Relaxed structures from a DFT study of interstitial Si in Ta2O5 (C2/c)

They can include metastable forms and reference structures, such as a clean host or a free molecule. Learned potentials proposed many of the starting structures, and made any amorphous part.

A periodic cell (O50SiTa20, charge +2), relaxed in r2SCAN:
71
Lattice="6.4114 -7.3006 0.0282 -7.7548 -2.4335 5.341 -5.068 -7.3006 -5.3974" pbc="T T T"
Ta -0.875 -13.515 -4.348
O -5.415 -6.835 -4.131
Ta -3.694 -10.883 -3.939
Ta -3.73 -6.124 -3.936
O -1.786 -14.989 -3.386
O -1.78 -10.085 -3.337
O 2.138 -11.886 -2.829
O -4.313 -9.433 -2.782
O -0.675 -12.557 -2.587
O -7.166 -10.005 -2.548
O -0.792 -7.581 -2.534
O 3.124 -9.383 -2.031
O -3.313 -6.948 -2.02
O -3.319 -11.696 -1.722
Ta -1.121 -11.034 -1.737
Ta -7.863 -8.503 -1.501
Ta -1.335 -6.037 -1.458
O -6.081 -12.64 -1.363
O 0.476 -10.167 -1.351
Ta -4.353 -13.452 -1.297
O -6.085 -7.811 -1.309
O 0.351 -5.329 -1.271
Ta 2.212 -11.025 -1.198
Ta -4.308 -8.395 -1.249
Ta 2.221 -5.953 -1.028
O 3.987 -7.028 -0.895
O -2.453 -14.224 -0.708
O -8.897 -11.796 -0.723
O -2.481 -9.512 -0.667
O -2.416 -4.519 -0.685
O -4.972 -5.173 -0.18
O -4.967 -14.843 -0.145
O -4.779 -10.171 -0.094
O 1.488 -7.563 -0.123
O 1.414 -2.668 -0.129
Si -3.2 -10.947 -0.005
O -7.892 -14.333 0.1
O -1.624 -11.729 0.072
O -7.847 -9.425 0.127
O -1.437 -7.052 0.121
O -1.412 -2.195 0.128
O -3.926 -12.384 0.647
O -10.406 -10.081 0.632
O -3.95 -7.672 0.685
O -3.923 -2.8 0.669
O 2.43 -5.134 0.918
Ta -8.624 -10.869 1.175
Ta -8.504 -6.207 1.198
O -6.889 -11.736 1.323
O -0.322 -9.254 1.342
Ta -2.05 -8.444 1.273
O -6.729 -6.79 1.261
Ta -2.084 -3.676 1.276
Ta 1.447 -8.573 1.409
Ta -4.95 -6.094 1.448
O -0.334 -4.408 1.414
Ta -5.289 -10.877 1.707
O -3.078 -10.2 1.703
O -9.504 -7.652 1.966
O -3.121 -5.216 1.984
O 0.786 -7.017 2.506
O -5.652 -4.592 2.494
O -5.732 -9.35 2.559
O -8.504 -5.168 2.729
O -2.121 -7.575 2.868
O -4.618 -6.909 3.363
O -4.628 -2.079 3.361
Ta -2.713 -11.015 3.906
O -1.005 -10.189 3.957
Ta -2.783 -6.021 3.966
Ta -5.665 -3.619 4.065

A periodic cell (O50SiTa20, charge +4), relaxed in r2SCAN:
71
Lattice="6.4114 -7.3006 0.0282 -7.7548 -2.4335 5.341 -5.068 -7.3006 -5.3974" pbc="T T T"
Ta -0.771 -13.416 -4.089
Ta -3.608 -10.905 -4.005
O -5.384 -6.804 -4.026
Ta -3.561 -6.304 -3.922
O -1.77 -14.929 -3.372
O -1.759 -10.076 -3.383
O 1.991 -11.687 -3.075
O -4.256 -9.409 -2.9
O -7.166 -10.009 -2.603
O -0.776 -7.565 -2.602
O -0.78 -12.431 -2.529
O -3.296 -11.813 -2.072
O 3.128 -9.344 -1.967
O -3.314 -6.88 -2.023
Ta -7.814 -8.551 -1.485
Ta -1.393 -6.035 -1.47
Ta -4.154 -13.38 -1.414
Ta -1.42 -10.911 -1.443
O -6.073 -7.795 -1.362
Ta 2.151 -10.9 -1.264
O 0.359 -10.244 -1.306
Ta -4.3 -8.511 -1.284
O 0.36 -5.318 -1.334
Ta 2.106 -6.069 -1.189
O -6.06 -12.813 -1.083
O -2.542 -14.294 -0.701
O -8.848 -11.849 -0.746
O -2.446 -9.352 -0.722
O 4.025 -6.882 -0.675
O -2.448 -4.503 -0.742
O -4.938 -5.17 -0.265
O -4.957 -10.007 -0.199
O 1.457 -2.715 -0.21
O 1.494 -7.563 -0.131
O -5.099 -14.778 -0.019
O -1.661 -11.906 0.115
O -7.803 -9.518 0.1
O -1.411 -6.993 0.12
O -1.401 -2.143 0.15
O -7.582 -14.148 0.272
O -10.325 -10.122 0.588
O -3.939 -2.806 0.608
Si -6.033 -13.423 0.694
O -4.309 -12.606 0.718
O -3.936 -7.643 0.656
O 2.559 -5.156 0.66
Ta -8.473 -11.001 1.193
Ta -2.042 -8.479 1.184
Ta -8.531 -6.119 1.233
Ta -2.046 -3.664 1.209
O -6.662 -11.878 1.271
O -0.311 -9.275 1.285
O -6.773 -6.801 1.275
Ta -4.992 -6.11 1.31
Ta 1.458 -8.602 1.417
O -0.297 -4.385 1.362
Ta -4.859 -10.76 1.473
O -3.111 -10.064 1.961
O -9.588 -7.654 1.958
O -3.067 -5.225 2.001
O -5.601 -4.607 2.425
O -5.743 -9.434 2.511
O 0.725 -7.056 2.482
O -2.072 -7.594 2.82
O -8.565 -5.117 2.768
O -4.606 -2.093 3.313
O -4.592 -6.963 3.351
Ta -2.87 -6.102 3.793
Ta -2.731 -10.904 3.959
O -0.96 -10.223 4.007
Ta -5.614 -3.674 4.006

A periodic cell (O50SiTa20), relaxed in r2SCAN:
71
Lattice="6.4114 -7.3006 0.0282 -7.7548 -2.4335 5.341 -5.068 -7.3006 -5.3974" pbc="T T T"
O -6.014 -7.403 -4.178
Ta -0.944 -13.363 -4.134
Ta -3.63 -10.968 -3.992
O -1.79 -10.08 -3.391
O -1.988 -14.892 -3.309
Si -4.678 -7.685 -3.331
O -4.273 -9.293 -2.99
O 2.154 -11.988 -2.841
O -7.163 -9.895 -2.648
O -0.765 -12.464 -2.547
O -0.675 -7.586 -2.53
O -3.294 -11.78 -2.04
O 3.138 -9.434 -2.013
O -3.037 -6.996 -1.808
Ta -1.431 -10.867 -1.484
Ta -7.872 -8.473 -1.459
O -6.099 -12.628 -1.364
O 0.375 -10.267 -1.379
Ta -4.33 -13.348 -1.338
Ta 2.153 -10.975 -1.263
Ta -1.374 -6.122 -1.319
Ta 2.105 -6.112 -1.341
O 0.392 -5.328 -1.289
Ta -4.299 -8.383 -1.065
O -6.175 -7.774 -1.143
O -8.876 -11.864 -0.717
O -2.403 -9.382 -0.662
O 3.882 -6.965 -0.735
O -2.445 -4.568 -0.672
O -2.53 -14.271 -0.648
O -5.099 -14.889 -0.31
O -4.935 -10.085 -0.223
O 1.433 -7.609 -0.176
O -4.95 -5.166 -0.171
O 1.43 -2.683 -0.137
O -1.449 -2.288 0.037
O -1.408 -11.881 0.085
O -7.815 -9.52 0.091
O -7.838 -14.386 0.151
O -1.32 -7.043 0.284
O -10.248 -10.029 0.575
O -3.958 -2.799 0.645
O -3.955 -12.589 0.676
O 2.386 -5.234 0.673
O -3.898 -7.612 0.766
Ta -8.446 -10.955 1.223
Ta -8.423 -6.014 1.19
O -6.717 -11.75 1.294
Ta -2.06 -8.563 1.309
Ta -10.985 -8.271 1.27
Ta -2.122 -3.679 1.256
Ta -4.949 -11.014 1.368
O -0.324 -9.322 1.396
Ta 1.436 -8.54 1.411
O -6.704 -6.804 1.356
Ta -4.952 -6.054 1.449
O -0.334 -4.349 1.399
O -3.135 -10.096 1.983
O -3.104 -5.212 2.036
O -9.322 -7.628 2.051
O -5.673 -9.487 2.428
O 0.674 -7.015 2.514
O -5.619 -4.567 2.516
O -8.488 -5.061 2.749
O -2.111 -7.612 2.888
O -4.643 -2.094 3.341
O -4.62 -6.963 3.37
Ta -2.779 -10.912 3.944
Ta -2.778 -6.1 3.969
O -0.999 -10.233 4.072
Ta -5.614 -3.605 4.101

A periodic cell (O50SiTa20, charge +1, atomic moments summing to 0.8 μB), relaxed in r2SCAN:
71
Lattice="6.4114 -7.3006 0.0282 -7.7548 -2.4335 5.341 -5.068 -7.3006 -5.3974" pbc="T T T"
Ta -0.952 -13.353 -4.155
O -6.022 -7.413 -4.221
Ta -3.618 -10.97 -3.985
Si -4.661 -7.707 -3.454
O -1.804 -10.056 -3.38
O -1.966 -14.895 -3.313
O -4.325 -9.25 -2.977
O 2.13 -11.981 -2.834
O -0.78 -12.461 -2.56
O -7.17 -9.914 -2.644
O -0.707 -7.584 -2.536
O -3.299 -11.755 -2.037
O 3.137 -9.44 -2.01
O -3.114 -7.009 -1.815
Ta -1.413 -10.877 -1.483
Ta -7.845 -8.468 -1.474
O -6.092 -12.63 -1.361
O 0.378 -10.259 -1.373
Ta 2.091 -6.112 -1.352
Ta -4.316 -13.337 -1.342
O -6.076 -7.776 -1.303
Ta -1.393 -6.138 -1.318
O 0.362 -5.346 -1.283
Ta 2.149 -10.981 -1.24
Ta -4.254 -8.438 -1.002
O -2.502 -14.266 -0.662
O -8.876 -11.85 -0.711
O 3.866 -6.962 -0.739
O -2.453 -4.585 -0.671
O -2.402 -9.392 -0.647
O -5.083 -14.879 -0.313
O -4.926 -10.097 -0.199
O 1.429 -7.604 -0.174
O -4.952 -5.169 -0.157
O 1.431 -2.651 -0.108
O -1.449 -2.305 0.033
O -1.4 -11.879 0.089
O -7.796 -9.488 0.083
O -7.836 -14.381 0.152
O -1.346 -7.061 0.28
O -10.263 -10.012 0.588
O -3.953 -2.8 0.649
O -3.951 -12.599 0.684
O 2.38 -5.221 0.669
O -3.913 -7.644 0.782
Ta -8.456 -10.944 1.212
Ta -8.417 -6.011 1.194
O -6.728 -11.743 1.298
Ta -2.041 -8.579 1.341
Ta -10.999 -8.23 1.281
O -6.7 -6.824 1.333
Ta -2.116 -3.69 1.256
Ta -4.952 -11.041 1.404
O -0.308 -9.329 1.418
Ta 1.447 -8.534 1.41
O -0.322 -4.342 1.407
Ta -4.959 -6.055 1.466
O -3.139 -10.1 1.997
O -3.107 -5.225 2.037
O -9.335 -7.621 2.053
O -5.686 -9.493 2.425
O 0.692 -7.009 2.513
O -5.632 -4.571 2.522
O -8.481 -5.058 2.753
O -2.105 -7.611 2.903
O -4.627 -6.962 3.376
O -4.617 -2.085 3.354
Ta -2.778 -10.913 3.952
Ta -2.773 -6.087 3.968
O -0.997 -10.225 4.073
Ta -5.611 -3.588 4.094

A periodic cell (O50SiTa20, charge +4), relaxed in r2SCAN:
71
Lattice="6.4114 -7.3006 0.0282 -7.7548 -2.4335 5.341 -5.068 -7.3006 -5.3974" pbc="T T T"
Ta -0.773 -13.319 -4.056
O -5.433 -6.784 -4.061
Ta -3.661 -6.107 -4.002
Ta -3.502 -10.921 -3.786
O -1.78 -14.896 -3.369
O -1.791 -10.034 -3.394
O -4.323 -9.407 -2.873
O 2.149 -11.884 -2.838
O -7.115 -9.945 -2.559
O -0.663 -7.539 -2.563
O -0.791 -12.379 -2.478
O -3.328 -11.779 -2.039
O 3.207 -9.349 -2.017
O -3.279 -6.937 -2.018
Ta -7.837 -8.408 -1.476
Ta -1.542 -6.198 -1.511
O -6.087 -12.617 -1.412
Ta -1.351 -10.874 -1.341
Ta 2.183 -10.911 -1.29
O 0.408 -10.189 -1.3
O -6.07 -7.727 -1.341
O 0.263 -5.093 -1.316
Ta -4.347 -13.358 -1.244
Ta -4.34 -8.522 -1.234
Ta 2.084 -5.998 -1.247
O -2.253 -4.435 -0.762
O -2.441 -14.2 -0.654
O -8.931 -11.827 -0.715
O -2.443 -9.355 -0.706
Si -0.238 -3.51 -0.735
O 3.932 -6.878 -0.64
O 1.255 -2.817 -0.311
O -4.99 -14.874 -0.203
O -4.973 -10.006 -0.169
O 1.408 -7.471 -0.152
O -4.811 -5.094 -0.167
O -1.279 -2.246 -0.059
O -7.867 -9.436 0.076
O -1.424 -6.983 0.147
O -7.847 -14.282 0.153
O -1.437 -11.833 0.224
O -10.403 -10.11 0.628
O -3.941 -12.5 0.691
O -3.939 -7.641 0.666
O 2.457 -5.149 0.694
O -3.844 -2.695 0.655
O -0.308 -4.176 0.98
Ta -8.497 -10.913 1.15
Ta -2.084 -8.476 1.231
Ta -8.532 -6.103 1.21
O -6.752 -11.676 1.291
O -0.314 -9.198 1.318
O -6.751 -6.774 1.277
Ta -2.234 -3.623 1.33
Ta -4.999 -10.97 1.417
Ta 1.429 -8.443 1.43
Ta -4.974 -6.087 1.386
O -9.532 -7.642 1.921
O -3.067 -10.119 1.97
O -3.095 -5.187 2.006
O -5.603 -4.564 2.484
O -5.608 -9.433 2.551
O 0.783 -6.985 2.553
O -2.136 -7.583 2.846
O -8.361 -5.32 3.037
O -4.631 -6.922 3.342
O -4.608 -2.057 3.32
Ta -2.826 -10.688 3.856
O -1.003 -10.199 3.981
Ta -2.785 -6.08 3.954
Ta -5.605 -3.573 4.038

A periodic cell (O120SiTa48, charge +4), relaxed in r2SCAN:
169
Lattice="-12.8228 0 -0.0563 -3.7247 7.3006 -10.7666 -3.7247 -7.3006 -10.7666" pbc="T T T"
O -17.832 -0.354 -20.931
O -7.781 0.497 -20.155
Ta -18.787 1.017 -20.071
O -10.554 -0.338 -19.527
O -13.07 0.274 -19.028
O -16.035 -0.248 -18.77
O -12.07 -2.088 -18.173
O -18.554 0.421 -18.191
Ta -10.225 -1.221 -17.566
Ta -16.6 1.272 -17.63
O -14.846 1.962 -17.551
O -8.457 -0.499 -17.477
Ta -13.059 1.236 -17.457
Ta -6.698 -1.225 -17.376
O -17.668 -2.08 -16.877
O -11.253 0.336 -16.854
O -17.672 2.797 -16.929
O -13.783 -0.266 -16.365
O -7.331 2.154 -16.351
O -7.374 -2.722 -16.294
O -16.631 0.292 -16.061
O -10.232 -2.169 -15.991
O -10.235 2.704 -16.017
O -12.755 -2.772 -15.491
O -6.333 -0.349 -15.462
O -12.738 2.071 -15.502
Ta -17.292 -1.187 -14.962
Ta -10.943 -3.661 -14.895
Ta -10.894 1.198 -14.912
O -15.542 2.911 -14.869
Ta -17.31 3.623 -14.927
O -9.157 -4.389 -14.795
O -15.541 -1.942 -14.817
Ta -13.773 -1.199 -14.792
O -9.119 0.496 -14.813
Ta -13.761 3.612 -14.793
Ta -7.416 -3.677 -14.726
Ta -7.348 1.217 -14.745
O -11.924 -0.36 -14.153
O -5.505 2.083 -14.152
O -11.92 4.521 -14.188
O -5.465 -2.782 -14.094
O -14.51 -4.617 -13.685
O -14.422 0.293 -13.661
O -14.446 5.129 -13.698
O -8.005 -2.172 -13.608
O -8.001 2.716 -13.632
O -17.312 -0.265 -13.373
O -17.322 4.603 -13.374
O -17.301 -5.154 -13.341
O -10.947 -2.713 -13.31
O -10.905 2.161 -13.339
O -13.463 -2.082 -12.834
O -7.003 0.345 -12.78
O -13.411 2.804 -12.824
O -6.998 5.225 -12.776
O -6.993 -4.521 -12.733
Ta -11.576 -6.123 -12.256
Ta -5.271 -3.648 -12.318
Ta -11.555 3.693 -12.264
Ta -14.316 -3.651 -12.18
Ta -11.576 -1.166 -12.235
Ta -5.154 1.233 -12.193
O -16.212 1.951 -12.173
Ta -5.158 6.112 -12.192
O -9.818 -5.369 -12.11
O -9.806 -0.512 -12.092
Ta -14.424 1.276 -12.101
O -9.784 4.381 -12.146
Ta -14.442 6.058 -12.127
Ta -8.057 -6.112 -11.996
Ta -8.008 -1.187 -12.041
Ta -8.007 3.664 -12.048
O -16.218 -3.06 -11.854
O -12.699 -4.549 -11.477
O -6.184 -2.109 -11.463
O -12.591 0.373 -11.499
O -6.172 2.77 -11.455
O -12.589 5.224 -11.496
O -15.096 -0.237 -10.971
O -15.1 4.595 -10.97
O -8.695 -2.701 -10.933
O -8.677 2.156 -10.936
O -8.666 7.015 -10.906
O -15.267 -5.019 -10.784
O -11.601 -7.035 -10.657
O -11.795 -2.18 -10.672
O -11.557 2.744 -10.66
O -5.107 0.225 -10.629
O -5.173 5.148 -10.626
O -4.914 -4.409 -10.449
O -7.601 -5.175 -10.108
Si -16.193 -3.672 -10.076
O -14.46 -2.854 -10.059
O -7.635 -0.363 -10.085
O -14.082 2.104 -10.13
O -7.672 4.515 -10.092
Ta -12.202 1.274 -9.58
Ta -5.859 -6.122 -9.483
Ta -12.246 -3.689 -9.521
O -4.004 -2.134 -9.462
Ta -5.854 -1.216 -9.514
O -10.461 0.497 -9.46
Ta -5.826 3.636 -9.509
Ta -12.217 6.032 -9.55
O -10.492 -4.357 -9.447
Ta -8.685 -3.643 -9.357
Ta -8.685 1.214 -9.354
O -4.052 2.936 -9.415
Ta -15.103 3.641 -9.391
O -10.457 5.342 -9.433
Ta -15.03 -1.011 -9.324
Ta -8.682 6.03 -9.321
O -13.326 -5.21 -8.794
O -6.85 -2.773 -8.777
O -13.27 -0.33 -8.823
O -6.845 2.083 -8.773
O -13.26 4.527 -8.806
O -3.101 -4.375 -8.444
O -9.367 -2.156 -8.272
O -3.084 0.304 -8.206
O -9.359 2.703 -8.245
O -2.929 5.164 -8.21
O -12.302 -2.692 -7.986
O -12.255 2.169 -7.972
O -5.839 -5.136 -7.927
O -5.813 -0.277 -7.948
O -5.84 4.597 -7.933
O -8.34 -4.513 -7.421
O -14.779 -2.048 -7.409
O -8.335 0.339 -7.417
O -14.769 2.779 -7.434
Ta -6.506 -3.634 -6.819
Ta -12.918 -1.194 -6.814
O -11.14 -0.496 -6.771
Ta -6.528 1.243 -6.825
Ta -12.924 3.666 -6.849
O -11.15 4.374 -6.76
O -4.723 -2.916 -6.723
Ta -9.369 -1.204 -6.69
O -4.75 1.967 -6.706
Ta -9.378 3.66 -6.666
Ta -2.951 -3.588 -6.615
Ta -2.987 1.284 -6.593
O -7.522 -2.086 -6.095
O -13.947 0.356 -6.119
O -7.535 2.779 -6.075
O -10.026 -2.72 -5.593
O -10.041 2.152 -5.566
O -3.628 -0.247 -5.512
O -12.912 -2.163 -5.268
O -6.516 0.268 -5.26
O -12.939 2.708 -5.273
O -2.622 -2.776 -4.737
O -9.023 -0.362 -4.743
O -2.625 2.101 -4.677
Ta -7.162 -1.252 -4.171
Ta -13.58 1.188 -4.177
O -11.822 0.466 -4.099
O -5.394 -1.941 -4.05
Ta -10.036 1.149 -4.024
Ta -3.624 -1.219 -3.946
O -1.787 -0.337 -3.377
O -8.242 2.091 -3.391
O -4.294 0.282 -2.828
O -7.187 -0.281 -2.578
O -9.712 0.339 -2.057
O -12.479 -0.495 -1.402
O -2.407 0.413 -0.676

A periodic cell (O120SiTa48, charge +4), relaxed in r2SCAN:
169
Lattice="-12.8228 0 -0.0563 -3.7247 7.3006 -10.7666 -3.7247 -7.3006 -10.7666" pbc="T T T"
O -17.862 -0.405 -20.914
O -7.797 0.496 -20.187
O -10.565 -0.337 -19.535
O -13.091 0.282 -19.011
O -15.98 -0.283 -18.759
O -12.034 -2.089 -18.202
O -18.488 0.338 -18.215
Ta -10.239 -1.154 -17.577
Ta -16.652 1.217 -17.645
O -8.452 -0.471 -17.496
O -14.881 1.941 -17.541
Ta -6.695 -1.188 -17.413
Ta -13.115 1.253 -17.415
O -17.649 -2.1 -16.912
O -11.252 0.357 -16.849
O -17.651 2.777 -16.848
O -7.336 -2.71 -16.319
O -13.761 -0.267 -16.328
O -7.362 2.16 -16.327
O -16.65 0.25 -16.076
O -10.231 -2.157 -16.031
O -10.253 2.72 -15.996
O -12.739 -2.775 -15.51
O -6.332 -0.357 -15.474
O -12.755 2.086 -15.498
Ta -17.292 -1.272 -14.982
Ta -17.322 3.586 -14.98
Ta -10.892 -3.658 -14.923
O -15.53 -1.96 -14.875
Ta -10.905 1.202 -14.902
O -15.553 2.917 -14.862
O -9.124 -4.375 -14.827
Ta -13.749 -1.243 -14.764
O -9.137 0.49 -14.822
Ta -7.357 1.192 -14.779
Ta -13.766 3.636 -14.762
Ta -7.35 -3.662 -14.74
O -5.507 -2.777 -14.152
O -11.945 -0.338 -14.17
O -5.51 2.058 -14.182
O -11.934 4.513 -14.164
O -14.435 -4.592 -13.657
O -14.434 5.145 -13.66
O -8.023 -2.168 -13.618
O -14.469 0.28 -13.638
O -7.997 2.69 -13.619
O -17.348 -5.167 -13.374
O -17.217 -0.28 -13.383
O -10.915 -2.7 -13.342
O -10.914 2.155 -13.319
O -17.163 4.368 -13.137
O -7.014 -4.526 -12.782
O -13.432 -2.079 -12.815
O -7.011 0.33 -12.771
O -13.432 2.775 -12.809
O -6.948 5.202 -12.799
Ta -11.592 -6.022 -12.266
Ta -5.264 1.047 -12.251
O -9.815 -5.335 -12.161
Ta -5.175 -3.638 -12.196
O -16.226 -2.932 -12.174
Ta -11.59 -1.216 -12.236
Ta -11.57 3.649 -12.228
Ta -14.453 -3.631 -12.079
O -9.817 -0.493 -12.129
Ta -14.415 1.216 -12.074
O -16.29 2.156 -12.124
Ta -8.007 3.657 -12.068
O -9.773 4.35 -12.132
Ta -14.405 6.132 -12.104
Ta -8.059 -6.03 -12.039
Ta -8.076 -1.271 -12.011
O -12.603 -4.51 -11.497
O -6.194 -2.1 -11.459
O -12.648 0.368 -11.502
O -5.975 2.815 -11.523
Si -3.987 3.722 -11.509
O -12.662 5.187 -11.487
O -15.311 4.429 -11.134
O -15.103 -5.145 -10.965
O -15.179 -0.219 -10.958
O -8.719 -2.741 -10.926
O -8.551 2.173 -10.915
O -8.677 7.039 -10.935
O -5.001 4.992 -10.83
O -11.605 -7.008 -10.681
O -11.601 -2.15 -10.65
O -11.585 2.7 -10.654
O -5.178 -4.594 -10.618
O -5.18 0.243 -10.619
O -7.686 -5.224 -10.096
O -14.105 -2.765 -10.134
O -7.688 -0.369 -10.091
O -14.099 2.108 -10.12
O -7.579 4.553 -10.111
O -4.048 3.068 -9.777
Ta -12.218 6.118 -9.597
Ta -5.833 -6.056 -9.46
Ta -12.271 -3.66 -9.54
Ta -5.854 -1.275 -9.491
O -10.481 0.5 -9.48
Ta -12.27 1.193 -9.54
O -10.46 5.369 -9.481
Ta -15.119 -6.109 -9.397
O -10.494 -4.377 -9.447
O -4.066 -1.947 -9.414
Ta -15.123 -1.228 -9.397
Ta -8.711 1.161 -9.355
Ta -5.966 3.641 -9.44
Ta -8.722 -3.692 -9.323
Ta -8.703 6.128 -9.336
Ta -15 3.634 -9.232
O -13.285 4.522 -8.854
O -13.278 -5.222 -8.812
O -6.866 -2.802 -8.764
O -13.276 -0.343 -8.805
O -6.822 2.08 -8.763
O -9.333 2.71 -8.274
O -2.982 5.152 -8.251
O -2.952 -4.599 -8.214
O -9.372 -2.16 -8.249
O -2.964 0.268 -8.211
O -12.276 -2.714 -7.955
O -12.278 2.182 -7.976
O -5.83 -5.126 -7.889
O -5.856 -0.292 -7.929
O -5.774 4.614 -7.932
O -14.817 2.78 -7.483
O -8.356 -4.519 -7.403
O -14.771 -2.081 -7.434
O -8.354 0.358 -7.427
Ta -12.845 3.691 -6.852
Ta -6.52 -3.611 -6.795
Ta -12.93 -1.217 -6.843
O -11.161 -0.496 -6.77
Ta -6.504 1.197 -6.801
O -4.736 1.942 -6.775
O -11.109 4.401 -6.785
Ta -2.971 -3.62 -6.661
O -4.737 -2.91 -6.72
Ta -9.385 -1.198 -6.676
Ta -9.321 3.661 -6.694
Ta -2.994 1.17 -6.609
O -7.541 -2.07 -6.084
O -13.943 0.351 -6.122
O -7.522 2.775 -6.097
O -10.042 -2.703 -5.566
O -10.046 2.174 -5.599
O -3.651 -0.3 -5.521
O -12.894 2.728 -5.287
O -12.949 -2.152 -5.235
O -6.492 0.268 -5.224
O -2.608 -2.798 -4.661
O -9.023 -0.334 -4.731
O -2.606 2.077 -4.708
Ta -13.574 1.232 -4.212
Ta -7.224 -1.23 -4.129
O -11.817 0.501 -4.106
O -5.436 -1.965 -4.037
Ta -10.052 1.229 -4.022
Ta -3.685 -1.286 -3.947
O -1.716 -0.424 -3.399
O -8.203 2.091 -3.416
O -4.233 0.245 -2.817
O -7.205 -0.27 -2.558
O -9.716 0.349 -2.061
Ta -1.489 -1.016 -1.532
O -12.494 -0.507 -1.428
O -2.438 0.345 -0.655

A periodic cell (O50SiTa20, charge +4), relaxed in HSE06:
71
Lattice="6.4114 -7.3006 0.0282 -7.7548 -2.4335 5.341 -5.068 -7.3006 -5.3974" pbc="T T T"
Ta -0.769 -13.41 -4.09
Ta -3.603 -10.903 -3.998
O -5.38 -6.782 -4.028
Ta -3.564 -6.292 -3.914
O -1.766 -14.919 -3.365
O -1.76 -10.07 -3.373
O 1.992 -11.68 -3.075
O -4.245 -9.419 -2.879
O -7.182 -10.004 -2.626
O -0.787 -7.56 -2.625
O -0.792 -12.426 -2.544
O -3.298 -11.823 -2.076
O 3.129 -9.352 -1.969
O -3.318 -6.885 -2.035
Ta -7.817 -8.563 -1.493
Ta -1.394 -6.039 -1.479
Ta -4.144 -13.385 -1.403
Ta -1.424 -10.919 -1.444
O -6.075 -7.828 -1.363
Ta 2.15 -10.899 -1.267
O 0.354 -10.272 -1.302
Ta -4.298 -8.519 -1.277
O 0.361 -5.351 -1.335
Ta 2.114 -6.075 -1.182
O -6.055 -12.824 -1.078
O -2.544 -14.302 -0.693
O -8.851 -11.855 -0.741
O -2.445 -9.363 -0.712
O 4.029 -6.891 -0.666
O -2.45 -4.511 -0.742
O -4.948 -9.999 -0.18
O -4.926 -5.161 -0.242
O 1.47 -2.707 -0.187
O 1.507 -7.553 -0.112
O -5.092 -14.766 -0.004
O -1.67 -11.92 0.097
O -7.82 -9.53 0.08
O -1.427 -7 0.097
O -1.416 -2.149 0.129
O -7.58 -14.148 0.267
O -10.333 -10.108 0.586
O -3.938 -7.634 0.649
O -3.946 -2.794 0.598
Si -6.025 -13.424 0.679
O -4.308 -12.595 0.713
O 2.561 -5.153 0.654
Ta -8.478 -11.001 1.188
Ta -2.047 -8.471 1.178
Ta -8.529 -6.117 1.231
Ta -2.051 -3.659 1.197
O -6.666 -11.877 1.262
O -0.311 -9.239 1.286
O -6.769 -6.774 1.276
Ta -4.984 -6.102 1.315
Ta 1.461 -8.591 1.423
O -0.301 -4.353 1.354
Ta -4.859 -10.763 1.477
O -3.118 -10.056 1.967
O -9.585 -7.647 1.964
O -3.06 -5.218 2.014
O -5.588 -4.617 2.448
O -5.728 -9.446 2.532
O 0.738 -7.059 2.504
O -8.575 -5.11 2.747
O -2.08 -7.579 2.8
O -4.61 -2.102 3.304
O -4.583 -6.969 3.355
Ta -2.872 -6.106 3.795
Ta -2.737 -10.909 3.953
O -0.962 -10.256 4.003
Ta -5.61 -3.678 4.012

A periodic cell (O50SiTa20, charge +3, net moment 1 μB), relaxed in HSE06:
71
Lattice="6.4114 -7.3006 0.0282 -7.7548 -2.4335 5.341 -5.068 -7.3006 -5.3974" pbc="T T T"
Ta -0.754 -13.385 -4.111
Ta -3.605 -10.903 -4.007
O -5.378 -6.784 -4.026
Ta -3.56 -6.302 -3.906
O -1.763 -14.914 -3.368
O -1.759 -10.07 -3.383
O 2.014 -11.69 -3.061
O -4.246 -9.426 -2.88
O -7.194 -10.016 -2.616
O -0.789 -7.566 -2.629
O -0.793 -12.428 -2.547
O -3.288 -11.82 -2.077
O 3.136 -9.354 -1.969
O -3.314 -6.898 -2.03
Ta -7.822 -8.557 -1.5
Ta -1.391 -6.041 -1.477
Ta -4.139 -13.376 -1.391
Ta -1.422 -10.917 -1.445
O -6.074 -7.843 -1.367
O 0.353 -10.262 -1.317
Ta -4.3 -8.534 -1.269
O 0.358 -5.352 -1.34
Ta 2.141 -10.916 -1.243
Ta 2.132 -6.033 -1.232
O -6.001 -12.819 -1.014
O -2.447 -4.514 -0.752
O -2.53 -14.298 -0.69
O -8.871 -11.834 -0.743
O -2.444 -9.367 -0.723
O 4.024 -6.886 -0.673
O -4.946 -5.169 -0.274
O -4.941 -10.02 -0.177
O 1.458 -2.702 -0.187
O 1.512 -7.534 -0.114
O -5.057 -14.784 0.009
O -1.653 -11.908 0.099
O -7.82 -9.526 0.078
O -1.428 -7.003 0.093
O -1.437 -2.173 0.138
O -7.557 -14.159 0.303
O -10.332 -10.112 0.593
O -3.942 -7.648 0.627
O 2.567 -5.141 0.638
O -3.951 -2.789 0.594
Si -6.014 -13.443 0.684
O -4.247 -12.598 0.741
Ta -8.472 -11 1.18
Ta -2.046 -8.469 1.19
Ta -8.532 -6.108 1.237
Ta -2.064 -3.703 1.227
O -6.656 -11.873 1.276
O -0.307 -9.22 1.287
O -6.783 -6.758 1.265
Ta -4.964 -6.102 1.328
Ta 1.473 -8.563 1.397
O -0.298 -4.368 1.367
Ta -4.85 -10.781 1.489
O -3.172 -5.2 1.882
O -3.114 -10.05 1.973
O -9.579 -7.657 1.968
O -5.636 -4.602 2.44
O -5.742 -9.471 2.523
O 0.745 -7.05 2.514
O -2.08 -7.553 2.781
O -8.564 -5.107 2.761
O -4.659 -6.985 3.268
O -4.614 -2.095 3.309
Ta -2.848 -6.065 3.806
Ta -2.748 -10.929 3.974
O -0.975 -10.252 4.024
Ta -5.621 -3.669 3.998
